Relaxed surfaces of ScPt12B6 (Cmc21)

Miller indices refer to the conventional cell with roughly a = 10.6 Å, b = 8.2 Å, c = 12.0 Å. A slab's termination, or an adsorbate's site, needn't be the most stable one. Unless it was free, the lattice is the bulk crystal's, which may come from another functional.

A (110) slab (36 B, 72 Pt and 6 Sc atoms), relaxed in r2SCAN:
114
Lattice="6.7417 0 0 0 11.6249 0 0 0 34.9589" pbc="T T F"
Pt 4.439 8.675 8.345
Pt 6.185 4.248 8.4
B 1.546 4.492 8.43
Pt 1.052 6.531 8.495
Pt 3.479 5.251 8.567
B 2.948 7.325 8.737
B 6.436 8.174 8.679
Pt 1.584 9.142 8.82
Sc 5.812 0.606 8.944
Pt 1.529 2.546 9.096
Pt 4.192 2.644 9.232
Pt 3.79 10.764 9.793
B 2.965 1.076 9.885
B 5.015 4.569 10.041
Pt 5.384 6.742 9.953
Pt 1.206 0.006 10.28
Pt 6.128 9.452 10.536
B 1.386 3.559 10.93
Pt 3.089 7.894 10.892
B 1.487 9.468 10.872
Pt 6.366 2.379 11.001
Pt 1.501 5.623 11.209
Pt 3.354 3.727 11.691
Pt 4.073 0.991 11.809
B 4.664 10.564 11.827
B 5.892 7.158 11.958
Pt 5.671 5.09 12.055
Pt 0.926 8.107 12.497
Pt 2.585 10.344 12.486
B 0.016 1.494 12.836
Pt 6.479 11.08 12.891
Pt 4.786 8.693 12.951
Pt 1.131 3.454 13.14
Sc 3.141 6.164 13.222
B 3.156 2.347 13.309
Pt 5.234 2.734 13.677
Pt 1.71 0.9 14.07
B 6.324 4.594 14.126
Pt 6.11 6.71 14.299
B 1.467 10.445 14.326
Pt 2.564 8.63 14.727
Sc 4.606 0.207 14.933
B 4.652 8.242 15.075
Pt 6.619 9.256 15.306
Pt 3.08 2.795 15.447
Pt 1.422 5.228 15.403
B 1.099 7.269 15.517
Pt 0.205 2.312 15.848
Pt 5.27 4.552 15.944
Pt 3.625 6.738 16.371
Pt 2.22 11.007 16.369
B 1.924 1.428 16.643
B 3.207 4.649 16.569
Pt 6.159 11.495 16.924
Pt 4.463 9.284 17.065
Pt 1.475 8.05 17.404
B 6.497 3.652 17.494
B 6.586 9.465 17.465
Pt 4.865 2.237 17.555
Pt 1.877 3.471 17.894
Pt 0.182 5.683 18.035
B 4.417 7.24 18.316
B 3.133 10.461 18.39
Pt 2.715 0.926 18.588
Pt 4.121 5.195 18.59
Pt 1.071 10.364 19.015
Pt 6.135 8.125 19.11
B 5.242 1.456 19.442
Pt 3.261 8.608 19.512
Pt 4.918 11.04 19.556
Pt 6.463 3.444 19.653
B 1.689 2.429 19.884
Sc 1.734 6.02 20.026
Pt 3.776 2.817 20.232
B 4.873 4.633 20.633
Pt 0.23 0.898 20.66
B 0.017 10.407 20.833
Pt 4.631 6.713 20.889
Pt 1.107 8.547 21.282
B 3.185 8.159 21.65
Sc 3.199 0.352 21.736
Pt 5.21 9.266 21.819
Pt 1.555 2.88 22.008
Pt 6.603 5.267 22.068
B 6.324 7.306 22.122
Pt 5.415 2.295 22.462
Pt 3.756 4.532 22.473
Pt 0.669 10.903 22.904
B 0.448 1.346 23
B 1.677 4.752 23.132
Pt 2.268 6.803 23.15
Pt 2.987 9.539 23.268
Pt 4.839 11.436 23.749
Pt 6.716 8.191 23.958
B 4.954 9.371 24.029
Pt 3.252 2.081 24.066
B 4.854 3.656 24.087
Pt 0.213 3.639 24.423
Pt 5.134 5.819 24.679
B 1.326 10.381 24.918
Pt 0.957 0.93 25.006
B 3.376 6.888 25.074
Pt 2.551 4.952 25.166
Pt 2.148 8.457 25.726
Pt 4.811 8.358 25.863
Sc 0.528 6.419 26.015
Pt 4.756 3.329 26.138
B 3.393 1.512 26.222
B 6.646 2.361 26.279
Pt 2.862 11.064 26.392
Pt 5.288 0.718 26.464
B 4.794 10.304 26.528
Pt 1.901 2.863 26.614
Pt 0.156 10.06 26.559

A (111) slab (48 B, 96 Pt and 8 Sc atoms), relaxed in r2SCAN with the first 54 atoms held:
152
Lattice="13.4383 0 0 -1.4334 13.4071 0 0 0 26.364" pbc="T T F"
Pt 11.801 5.094 11.161
Pt 11.084 11.798 11.161
B 10.963 2.076 11.523
Pt -0.108 2.3 11.45
B 10.247 8.779 11.523
Pt -0.825 9.003 11.45
Pt 1.525 4.72 11.655
Pt 0.809 11.423 11.655
B 0.052 0.185 11.894
B -0.664 6.888 11.894
B 7.628 1.231 12.239
B 6.911 7.935 12.239
Sc 8.942 4.546 12.333
Sc 8.226 11.249 12.333
Pt 2.023 0.79 12.481
Pt 5.034 4.253 12.511
Pt 1.306 7.494 12.481
Pt 4.317 10.956 12.511
Pt 4.762 0.31 12.62
Pt 11.464 0.391 12.635
Pt 4.045 7.014 12.62
Pt 10.747 7.095 12.635
B 3.117 5.177 12.918
B 2.401 11.88 12.918
B 0.112 3.657 13.182
B -0.605 10.361 13.182
Pt 11.42 3.253 13.283
Pt 10.703 9.957 13.283
Pt 9.235 1.632 13.571
Pt 8.518 8.336 13.571
Pt -0.515 5.648 13.684
Pt 6.948 6.09 13.672
Pt -1.231 12.352 13.684
Pt 6.231 12.794 13.672
Pt 6.506 2.176 13.806
Pt 5.789 8.88 13.806
Pt 3.708 2.311 14.094
Pt 2.991 9.014 14.094
Pt 1.801 4.23 14.339
Pt 1.084 10.934 14.339
B 6.071 4.187 14.417
B 5.354 10.891 14.417
Pt 0.217 1.859 14.487
Pt -0.5 8.563 14.487
B 5.103 0.77 14.711
B 4.386 7.474 14.711
Pt 10.321 5.338 14.819
Pt 9.605 12.042 14.819
B 10.042 3.197 14.949
B 8.572 6.614 14.868
B 9.326 9.901 14.949
B 7.855 13.318 14.868
Pt 4.266 5.328 14.995
Pt 3.55 12.032 14.995
Pt 1.25 2.112 7.739
Pt 0.604 8.737 7.906
Pt 9.918 1.028 8.05
B 3.233 2.495 7.987
Pt 11.798 7.173 8.04
Pt 9.198 7.759 8.022
Pt 12.519 0.429 8.098
Pt 2.763 4.447 8.063
Pt 9.975 4.97 8.222
Pt 2.091 10.835 8.221
Pt 9.192 11.655 8.224
Pt 7.323 1.383 8.643
B 9.3 2.958 8.64
Pt 2.701 7.281 8.633
B 8.484 9.635 8.649
Pt 3.638 0.641 8.732
Pt 5.103 3.026 8.701
Pt 6.613 7.961 8.725
Pt 4.353 9.665 8.747
B 7.986 6.26 8.825
Pt 0.178 4.274 8.933
B 7.243 12.968 8.855
B 11.855 5.39 9.043
Pt 7.547 4.193 9.132
Pt -0.537 11.001 9.06
B 11.07 12.012 9.053
B 4.632 7.585 9.216
B -0.884 8.764 9.244
Pt 6.787 10.907 9.218
B -0.116 2.024 9.27
B 5.561 0.646 9.52
Pt 10.589 9.629 9.542
B 1.249 12.194 9.49
Pt 11.332 2.924 9.563
B 1.934 5.483 9.643
Pt 1.085 0.228 9.99
Pt 0.251 6.82 9.992
Pt 4.072 5.639 10.263
B 5.738 4.271 10.416
B 4.984 10.885 10.434
Pt 3.249 12.208 10.367
Pt 9.416 6.246 10.482
Sc 2.122 9.215 10.504
Pt 8.643 12.921 10.518
Pt 5.859 13.01 10.74
Pt 9.012 2.185 10.829
Pt 8.29 8.879 10.839
Sc 3.132 2.534 10.903
Pt 6.726 6.187 10.854
Pt 6.091 2.163 11.056
Pt 5.381 8.814 11.068
Pt 8.006 4.044 15.201
B 2.112 1.852 15.416
B 12.117 6.614 15.391
B 1.328 8.906 15.38
Pt 7.237 10.805 15.434
B 11.216 13.371 15.38
Pt 10.271 7.947 15.647
Pt 10.897 1.269 15.716
Pt 0.947 6.773 15.749
Sc 12.001 10.564 15.997
Pt 6.252 7.419 16.057
Pt 1.03 0.159 16.445
Pt 6.271 0.964 16.443
B 2.541 5.316 16.435
Pt 4.841 9.828 16.417
Pt 3.632 0.508 16.516
Sc 12.907 3.515 16.523
Pt 5.76 3.759 16.719
Pt 3.507 7.291 16.71
Pt 2.938 3.237 16.851
B 6.847 9.33 16.867
Pt 10.027 3.616 17.049
Pt 8.584 6.025 17.063
Pt 9.419 10.144 17.122
Pt 7.462 13.184 17.062
B 4.675 2.122 17.285
Pt 11.695 5.876 17.303
Pt 2.573 11.193 17.316
B 7.799 4.113 17.391
B 3.078 9.204 17.43
B 0.942 12.364 17.445
Pt 1.045 8.847 17.556
Pt 10.743 12.574 17.594
B -0.12 7.092 17.708
B 9.702 7.993 17.717
Sc 5.074 12.116 17.672
B 9.758 1.558 17.797
B 8.807 11.925 17.84
Pt 1.045 5.207 17.885
Sc 5.815 5.968 18.025
Pt 11.703 8.6 17.965
B -0.073 0.805 18.139
Pt 7.881 2.22 18.089
Pt -0.37 11.074 18.206
Pt 7.728 8.226 18.269
Pt 11.685 1.934 18.367
Pt 0.933 2.496 18.427

A (012) slab (60 B, 120 Pt and 10 Sc atoms), relaxed in r2SCAN with the first 70 atoms held:
190
Lattice="10.4959 0 0 0 20.5353 0 0 0 26.9802" pbc="T T F"
Pt 2.593 2.228 11.296
Pt 7.903 2.228 11.296
Pt 3.651 4.879 11.314
Pt 6.845 4.879 11.314
B 3.254 11.52 11.277
B 7.242 11.52 11.277
Pt 0 0.69 11.528
Pt 3.898 17.267 11.497
Pt 6.598 17.267 11.497
Pt 1.407 7.825 11.593
Pt 9.089 7.825 11.593
Pt 5.248 10.809 11.631
Pt 0 12.794 11.666
B 0 17.241 11.722
B 5.248 8.661 12.017
B 1.994 0.104 12.065
B 8.502 0.104 12.065
B 5.248 18.869 12.058
B 2.186 14.726 12.241
B 8.31 14.726 12.241
Sc 5.248 2.33 12.343
Pt 1.35 5.224 12.717
Pt 9.146 5.224 12.717
B 5.248 5.443 12.774
Pt 3.86 7.203 12.821
Pt 6.636 7.203 12.821
B 2.186 3.342 13.008
B 8.31 3.342 13.008
Pt 2.655 10.039 12.982
Pt 7.841 10.039 12.982
Pt 3.651 12.592 13.068
Pt 6.845 12.592 13.068
Pt 5.248 0.01 13.394
Pt 1.388 16.654 13.382
Pt 9.108 16.654 13.382
Sc 0 10.98 13.454
Pt 3.841 15.284 13.522
Pt 6.655 15.284 13.522
Pt 1.597 1.391 13.709
Pt 8.899 1.391 13.709
B 1.994 8.031 13.672
B 8.502 8.031 13.672
Pt 2.655 19.274 13.691
Pt 7.841 19.274 13.691
Pt 1.35 13.779 13.893
Pt 9.146 13.779 13.893
Pt 5.248 17.737 13.924
Pt 3.841 4.337 13.989
Pt 6.655 4.337 13.989
Pt 0 7.32 14.027
Pt 5.248 9.305 14.061
B 5.248 13.753 14.118
B 0 5.172 14.413
B 0 15.38 14.454
B 3.254 17.151 14.46
B 7.242 17.151 14.46
B 3.062 11.237 14.637
B 7.434 11.237 14.637
Sc 0 19.377 14.739
Pt 3.898 1.735 15.113
Pt 6.598 1.735 15.113
B 0 1.954 15.169
Pt 1.388 3.715 15.217
Pt 9.108 3.715 15.217
Pt 2.593 6.551 15.378
Pt 7.903 6.551 15.378
B 3.062 20.389 15.404
B 7.434 20.389 15.404
Pt 1.597 9.104 15.463
Pt 8.899 9.104 15.463
B 8.129 0.803 8.05
Pt 5.77 17.14 8.018
Pt 1.332 11.726 8.143
Pt 9.04 12.315 8.17
Pt 8.598 17.445 8.343
Pt 4.086 19.327 8.345
Pt 7.267 14.97 8.351
Pt 6.836 19.622 8.356
B 8.534 10.352 8.473
Pt 4.546 14.314 8.533
Pt 3.227 16.713 8.519
Sc 0.789 18.027 8.548
Pt 6.462 1.818 8.562
B 9.27 15.485 8.562
Pt 9.069 2.556 8.723
Pt 1.253 8.501 8.721
B 6.314 13.208 8.697
Pt 3.837 1.687 8.768
Pt 2.718 5.55 8.84
Pt 8.956 8.342 8.797
B 2.537 10.179 8.845
Pt 1.294 3.07 8.86
Pt 8.135 5.386 8.906
Pt 0.371 14.268 8.921
B 2.392 14.872 8.931
Pt 9.515 20.151 8.881
Pt 1.687 0.038 9.208
Pt 5.209 4.079 9.156
Pt 6.67 11.272 9.172
Pt 3.982 11.572 9.195
B 7.196 7.145 9.275
B 5.257 0.27 9.408
B 0.175 1.42 9.456
B 3.242 3.524 9.622
B 7.258 3.531 9.607
B 0.012 12.177 9.633
B 6.846 17.819 9.563
Pt 5.278 6.693 9.69
B 2.494 7.253 9.835
Sc 0.105 5.701 9.934
B 3.187 18.33 9.864
Pt 3.731 8.874 10.193
B 10.417 8.866 10.338
Pt 6.707 8.832 10.414
Pt 9.11 10.657 10.558
Pt 2.614 13.529 10.612
Pt 7.741 13.473 10.623
Pt 1.344 10.646 10.73
Pt 1.546 16.034 10.665
Pt 9.048 15.968 10.683
Sc 5.308 14.854 10.931
Pt 10.408 3.464 11.146
Pt 1.424 18.711 11.143
Pt 3.845 20.202 11.066
Pt 6.612 20.239 11.083
Pt 9.067 18.731 11.188
Pt 3.901 13.139 15.832
Pt 6.623 13.189 15.778
Sc 5.209 7.489 15.856
Pt 1.421 11.857 15.88
Pt 9.092 11.864 15.911
Pt 2.156 16.02 15.928
B 7.189 4.606 16.045
Pt 8.191 15.938 16.005
B 3.265 4.584 16.066
Pt 3.9 10.22 16.203
Pt 6.601 10.257 16.224
Pt 3.471 18.446 16.16
Pt 6.892 18.497 16.177
Pt 1.421 0.675 16.321
Pt 9.22 0.705 16.289
Pt 0.013 14.309 16.304
Sc 5.141 15.742 16.295
Pt 5.241 3.865 16.399
B 0.009 10.323 16.478
B 5.246 1.347 16.758
Pt 10.426 5.539 16.76
B 8.47 13.735 16.936
B 2.032 13.769 16.896
B 2.32 7.779 16.994
B 7.99 7.909 16.956
B 5.386 13.119 17.55
B 2.108 17.191 17.639
Pt 7 0.332 17.692
Pt 2.782 2.88 17.668
B 5.406 18.49 17.726
Sc 0.173 3.177 17.846
Pt 3.776 5.77 17.788
Pt 6.644 5.808 17.819
B 8.663 16.855 17.82
Pt 7.752 3.273 17.918
B 8.75 5.075 17.919
Pt 4.4 20.304 17.915
Pt 9.106 10.024 18.198
B 1.915 1.096 18.349
Pt 1.293 10.136 18.29
Pt 6.581 16.723 18.305
Pt 8.624 18.833 18.329
B 8.634 1.484 18.398
Pt 5.203 11.16 18.373
Pt 1.933 19.271 18.372
Pt 1.297 6.997 18.528
Pt 3.657 8.473 18.477
Pt 6.686 8.53 18.496
Pt 2.91 12.593 18.473
Pt 7.396 12.709 18.48
Pt 2.07 15.118 18.486
Pt 0.179 17.04 18.488
Pt 5.234 2.25 18.57
B 5.181 7.092 18.585
Pt 9.015 7.098 18.553
B 7.16 10.623 18.642
Sc 0.077 12.59 18.561
Pt 8.901 14.899 18.578
Pt 3.953 17.258 18.587
Pt 10.407 0.505 18.7
B 3.288 10.531 18.701
Pt 4.857 14.646 18.745
B 0.032 8.561 18.774
B 0.012 18.981 19.029

A (011) slab (48 B, 96 Pt and 8 Sc atoms), relaxed in r2SCAN with the first 59 atoms held:
152
Lattice="10.4959 0 0 0 14.3798 0 0 0 28.4186" pbc="T T F"
Pt 3.86 11.24 11.665
Pt 6.636 11.24 11.665
Pt 2.593 6.041 11.884
Pt 7.903 6.041 11.884
B 3.062 1.269 12.033
B 7.434 1.269 12.033
Pt 5.248 13.636 12.133
Pt 1.35 9.339 12.226
Pt 9.146 9.339 12.226
B 5.248 9.565 12.206
B 1.994 12.304 12.191
B 8.502 12.304 12.191
Pt 3.86 3.467 12.466
Pt 6.636 3.467 12.466
Pt 0 4.669 12.616
Sc 5.248 6.487 12.837
Pt 0 11.752 12.762
Pt 1.407 2.222 13.054
Pt 9.089 2.222 13.054
B 2.186 7.662 13.127
B 8.31 7.662 13.127
B 1.994 4.295 13.317
B 8.502 4.295 13.317
Pt 1.597 13.913 13.523
Pt 8.899 13.913 13.523
Pt 3.841 8.927 13.72
Pt 6.655 8.927 13.72
B 0 9.856 13.842
Pt 3.898 0.926 13.906
Pt 6.598 0.926 13.906
B 5.248 2.623 13.901
B 0 0.977 14.126
Pt 2.593 11.477 14.292
Pt 7.903 11.477 14.292
Pt 1.597 6.056 14.439
Pt 8.899 6.056 14.439
Sc 5.248 12.521 14.424
Pt 5.248 4.649 14.601
Pt 1.388 8.749 15.086
Pt 9.108 8.749 15.086
Pt 2.655 3.55 15.305
Pt 7.841 3.55 15.305
B 2.186 13.158 15.454
B 8.31 13.158 15.454
Pt 3.898 6.848 15.647
Pt 6.598 6.848 15.647
B 0 7.074 15.627
B 3.254 9.813 15.613
B 7.242 9.813 15.613
Pt 0 11.145 15.555
Pt 1.388 0.976 15.887
Pt 9.108 0.976 15.887
Pt 5.248 2.178 16.037
Pt 5.248 9.261 16.183
Sc 0 3.996 16.259
B 3.062 5.171 16.548
B 7.434 5.171 16.548
Pt 3.841 14.111 16.475
Pt 6.655 14.111 16.475
Pt 2.574 1.822 7.597
Pt 7.922 1.822 7.597
Sc 5.248 2.362 7.846
Pt 1.39 10.76 7.791
Pt 9.105 10.76 7.791
B 3.353 10.133 8.335
B 7.143 10.133 8.335
Pt 1.365 13.714 8.292
Pt 9.131 13.714 8.292
Pt 0 1.677 8.48
Pt 2.549 8.281 8.534
Pt 7.947 8.281 8.534
B 2.387 3.513 8.725
B 8.109 3.513 8.725
Pt 3.635 12.158 8.697
Pt 6.861 12.158 8.697
B 3.243 0.192 8.768
B 7.253 0.192 8.768
B 0 12.101 8.807
Pt 1.459 5.683 9.126
Pt 9.037 5.683 9.126
Pt 5.248 7.084 9.227
Sc 0 8.938 9.335
Pt 5.248 10.01 9.263
Pt 5.248 14.263 9.334
Pt 3.949 4.683 9.434
Pt 6.547 4.683 9.434
B 3.244 6.708 9.844
B 7.252 6.708 9.844
Pt 3.686 2.035 10.136
Pt 6.81 2.035 10.136
B 5.248 12.091 10.191
Pt 1.381 11.477 10.381
Pt 9.115 11.477 10.381
Pt 1.327 3.293 10.492
Pt 9.169 3.293 10.492
B 0 5.07 10.497
B 5.248 3.543 10.735
Sc 0 0.608 10.764
Pt 2.693 13.978 10.92
Pt 7.803 13.978 10.92
Pt 0 7.112 11.138
Pt 3.685 8.486 11.052
Pt 6.811 8.486 11.052
B 3.249 1.819 16.639
B 7.247 1.819 16.639
Pt 3.625 11.385 17.036
Pt 6.871 11.385 17.036
Pt 1.382 6.354 17.154
Pt 9.114 6.354 17.154
B 5.248 7.424 17.315
Pt 1.351 12.806 17.289
Pt 9.145 12.806 17.289
B 0 1.331 17.519
Pt 2.77 8.836 17.62
Pt 7.726 8.836 17.62
B 5.248 12.841 17.56
Pt 3.597 3.572 17.87
Pt 6.899 3.572 17.87
Sc 0 10.131 17.877
Pt 3.877 6.202 18.506
Pt 6.619 6.202 18.506
Pt 2.395 1.177 18.56
Pt 8.101 1.177 18.56
B 2.893 10.477 18.872
B 7.603 10.477 18.872
B 1.988 7.194 19.048
B 8.507 7.194 19.048
Pt 0 2.746 19.108
Pt 5.248 8.461 19.136
Sc 5.248 1.373 19.167
Pt 0 0.025 19.252
B 5.248 4.675 19.334
Pt 3.93 13.213 19.299
Pt 6.566 13.213 19.299
B 1.908 13.706 19.407
B 8.588 13.706 19.407
B 2.247 2.917 19.522
B 8.249 2.917 19.522
Pt 1.73 4.876 19.653
Pt 8.766 4.876 19.653
Pt 0 6.926 19.785
Pt 1.522 11.76 19.939
Pt 8.974 11.76 19.939
Pt 1.464 9.083 20.064
Pt 9.032 9.083 20.064
B 5.248 11.897 20.285
B 0 5.042 20.542
Pt 3.969 3.524 20.561
Pt 6.527 3.524 20.561
Pt 3.929 10.357 20.569
Pt 6.567 10.357 20.569
B 0 10.499 20.566

A (021) slab (36 B, 72 Pt and 6 Sc atoms), relaxed in r2SCAN with the first 38 atoms held:
114
Lattice="10.4959 0 0 5.248 12.3712 0 0 0 26.4085" pbc="T T F"
Pt 7.841 7.236 11.427
Pt 13.151 7.236 11.427
Sc 5.248 1.795 12.076
Pt 2.593 0.755 12.238
Pt 7.903 0.755 12.238
Sc 10.496 7.928 12.22
B 7.434 9.138 12.173
B 13.558 9.138 12.173
B 5.248 11.443 12.254
Pt 9.089 10.517 12.393
Pt 11.903 10.517 12.393
Pt 5.248 6.12 12.509
Pt 9.108 4.923 12.698
Pt 11.884 4.923 12.698
B 2.186 2.691 12.889
B 8.31 2.691 12.889
B 3.254 5.955 13.286
B 7.242 5.955 13.286
Pt 10.496 0.785 13.543
Pt 3.841 3.89 13.607
Pt 6.655 3.89 13.607
Pt 6.636 10.724 13.755
Pt 14.356 10.724 13.755
Pt 3.651 7.957 13.877
Pt 6.845 7.957 13.877
B 8.502 11.893 13.967
B 12.49 11.893 13.967
B 10.496 4.509 14.31
Pt 10.496 6.65 14.423
B 5.248 9.264 14.739
Pt 10.496 11.52 14.668
Pt 3.651 1.435 14.801
Pt 6.845 1.435 14.801
Pt 1.35 2.88 14.784
Pt 9.146 2.88 14.784
Pt 9.146 9.053 14.82
Pt 11.846 9.053 14.82
B 5.248 2.99 14.982
Pt 7.625 8.533 7.725
Pt 13.367 8.533 7.725
Pt 6.593 12.038 8.443
Pt 14.399 12.038 8.443
Pt 2.793 2.106 8.458
Pt 7.703 2.106 8.458
Sc 10.496 2.471 8.485
B 7.823 10.43 8.509
B 13.169 10.43 8.509
Sc 5.248 9.327 8.552
Pt 3.856 6.11 8.743
Pt 6.64 6.11 8.743
B 5.248 1.215 8.827
Pt 5.248 3.226 8.783
B 3.275 4.094 8.858
B 7.221 4.094 8.858
Pt 9.137 4.969 9.233
Pt 11.855 4.969 9.233
B 8.427 7.211 9.152
B 12.564 7.211 9.152
Pt 9.158 12.114 9.477
Pt 11.833 12.114 9.477
Pt 10.496 7.224 9.585
Pt 8.958 9.385 9.924
Pt 12.034 9.385 9.924
B 2.087 0.895 10.034
B 8.409 0.895 10.034
B 5.248 6.115 10.345
Pt 10.496 0.681 10.724
B 10.496 10.722 10.666
Pt 5.248 8.196 10.83
Pt 1.636 2.876 10.882
Pt 8.86 2.876 10.882
Pt 3.867 4.361 10.937
Pt 6.629 4.361 10.937
B 10.496 4.428 10.884
Pt 6.646 10.574 10.865
Pt 14.346 10.574 10.865
Pt 2.566 5.858 15.386
Pt 7.93 5.858 15.386
Sc 10.496 0.381 16.122
Sc 5.248 6.388 16.208
B 8.353 7.743 16.249
B 12.639 7.743 16.249
Pt 7.943 11.68 16.191
Pt 13.049 11.68 16.191
Pt 6.675 9.101 16.316
Pt 14.317 9.101 16.316
B 10.496 10.008 16.277
Pt 10.496 4.642 16.496
Pt 3.859 3.527 16.664
Pt 6.637 3.527 16.664
B 2.96 1.305 16.832
B 7.536 1.305 16.832
B 2.044 4.563 17.127
B 8.452 4.563 17.127
Pt 1.46 2.555 17.682
Pt 9.036 2.555 17.682
Pt 10.496 11.546 17.67
Pt 8.982 6.527 17.828
Pt 12.01 6.527 17.828
Pt 9.053 9.273 17.815
Pt 11.939 9.273 17.815
B 7.053 10.476 17.848
B 13.939 10.476 17.848
B 5.248 2.962 18.297
Pt 5.248 5.074 18.435
Pt 3.927 7.396 18.403
Pt 6.569 7.396 18.403
B 10.496 7.834 18.405
Pt 3.924 1.321 18.59
Pt 6.572 1.321 18.59
Pt 6.726 12.352 18.618
Pt 14.266 12.352 18.618
B 10.496 1.423 18.668
Pt 5.248 9.833 18.655

A (023) slab (48 B, 96 Pt and 8 Sc atoms), relaxed in r2SCAN with the first 59 atoms held:
152
Lattice="10.4959 0 0 5.248 17.2142 0 0 0 26.161" pbc="T T F"
Pt 5.248 5.483 10.933
Pt 7.903 14.943 11.071
Pt 13.089 14.943 11.071
Pt 9.108 12.113 11.307
Pt 11.884 12.113 11.307
Sc 5.248 15.941 11.408
Pt 1.35 1.559 11.453
Pt 9.146 1.559 11.453
B 3.254 4.978 11.546
B 7.242 4.978 11.546
Sc 10.496 7.221 11.511
Pt 3.898 10.138 11.479
Pt 6.598 10.138 11.479
B 10.496 10.363 11.505
B 5.248 1.565 11.68
B 10.496 3.223 11.786
B 3.062 8.315 12.029
B 7.434 8.315 12.029
B 7.242 13.051 12.035
B 13.75 13.051 12.035
Pt 10.496 14.367 12.242
Pt 5.248 12.396 12.484
B 8.31 16.36 12.544
B 12.682 16.36 12.544
Pt 10.496 5.069 12.875
Pt 9.089 9.436 12.862
Pt 11.903 9.436 12.862
Pt 3.651 6.48 12.995
Pt 6.845 6.48 12.995
B 5.248 10.323 13.166
Pt 2.593 3.852 13.346
Pt 7.903 3.852 13.346
Pt 3.86 1.214 13.405
Pt 6.636 1.214 13.405
Pt 6.845 14.362 13.659
Pt 14.146 14.362 13.659
Pt 6.655 17.091 13.734
Pt 14.337 17.091 13.734
Pt 10.496 2.362 13.791
Pt 7.841 11.822 13.929
Pt 13.151 11.822 13.929
Pt 3.86 8.991 14.165
Pt 6.636 8.991 14.165
Pt 9.146 7.017 14.337
Pt 11.846 7.017 14.337
Sc 10.496 12.819 14.266
Pt 9.146 15.652 14.311
Pt 11.846 15.652 14.311
B 1.994 1.856 14.404
B 8.502 1.856 14.404
Sc 5.248 4.099 14.369
B 5.248 7.242 14.363
B 5.248 15.658 14.537
B 5.248 0.102 14.643
B 2.186 5.194 14.887
B 8.31 5.194 14.887
B 8.502 9.929 14.892
B 12.49 9.929 14.892
Pt 5.248 11.246 15.1
Pt 7.705 9.896 7.712
Pt 13.286 9.896 7.712
Pt 3.829 7.252 7.755
Pt 6.667 7.252 7.755
Pt 2.514 0.345 8.241
Pt 7.982 0.345 8.241
Pt 1.694 3.058 8.175
Pt 8.802 3.058 8.175
Pt 9.031 5.812 8.193
Pt 11.961 5.812 8.193
B 5.248 16.567 8.222
B 8.404 8.104 8.539
B 12.588 8.104 8.539
Sc 5.248 2.18 8.639
B 10.496 4.317 8.61
Pt 6.594 15.068 8.557
Pt 14.398 15.068 8.557
Pt 3.881 4.584 8.678
Pt 6.615 4.584 8.678
Pt 10.496 7.89 8.848
Sc 5.248 10.025 8.758
Pt 9.065 13.322 8.772
Pt 11.926 13.322 8.772
B 5.248 6.247 8.895
B 5.248 13.512 8.871
B 8.316 11.41 8.969
B 12.676 11.41 8.969
B 8.525 15.761 9.012
B 12.467 15.761 9.012
Pt 10.496 1.087 9.091
Pt 10.496 15.562 9.545
B 2.37 1.794 9.663
B 8.125 1.794 9.663
Pt 3.844 12.434 9.916
Pt 6.652 12.434 9.916
Pt 8.948 9.683 10.098
Pt 12.044 9.683 10.098
Pt 5.248 8.079 10.321
B 10.496 13.489 10.289
Pt 2.63 7 10.48
Pt 7.866 7 10.48
Pt 1.371 4.454 10.63
Pt 9.125 4.454 10.63
Pt 3.731 0.238 10.774
Pt 6.765 0.238 10.774
Pt 3.806 2.963 10.868
Pt 6.69 2.963 10.868
Pt 10.496 9.255 15.371
B 7.552 13.271 15.425
B 13.44 13.271 15.425
Pt 3.87 6.238 15.65
Pt 6.626 6.238 15.65
Pt 1.935 3.341 15.879
Pt 8.561 3.341 15.879
Pt 3.212 0.897 15.992
Pt 7.284 0.897 15.992
B 10.496 7.138 16.052
Pt 6.685 15.307 16.216
Pt 14.307 15.307 16.216
Pt 8.822 11.196 16.59
Pt 12.17 11.196 16.59
Pt 9.111 13.988 16.729
Pt 11.881 13.988 16.729
Pt 10.496 16.409 16.716
Sc 10.496 1.051 16.758
Pt 2.886 8.584 17.004
Pt 7.61 8.584 17.004
B 10.496 12.413 17.024
Pt 9.139 5.805 17.074
Pt 11.853 5.805 17.074
Pt 3.919 12.599 17.144
Pt 6.577 12.599 17.144
B 8.42 16.206 17.13
B 12.572 16.206 17.13
Pt 5.248 2.144 17.217
Sc 5.248 9.957 17.248
B 5.248 14.191 17.497
B 3.213 2.448 17.606
B 7.283 2.448 17.606
Pt 3.907 4.496 17.685
Pt 6.589 4.496 17.685
B 3.296 6.544 17.739
B 7.2 6.544 17.739
B 9.155 9.628 17.828
B 11.837 9.628 17.828
Pt 5.248 7.284 17.877
B 10.496 4.439 17.964
Pt 10.496 8.183 18.044
Pt 2.079 0.274 18.314
Pt 8.417 0.274 18.314
Pt 1.34 2.894 18.419
Pt 9.156 2.894 18.419
Pt 5.248 15.964 18.5
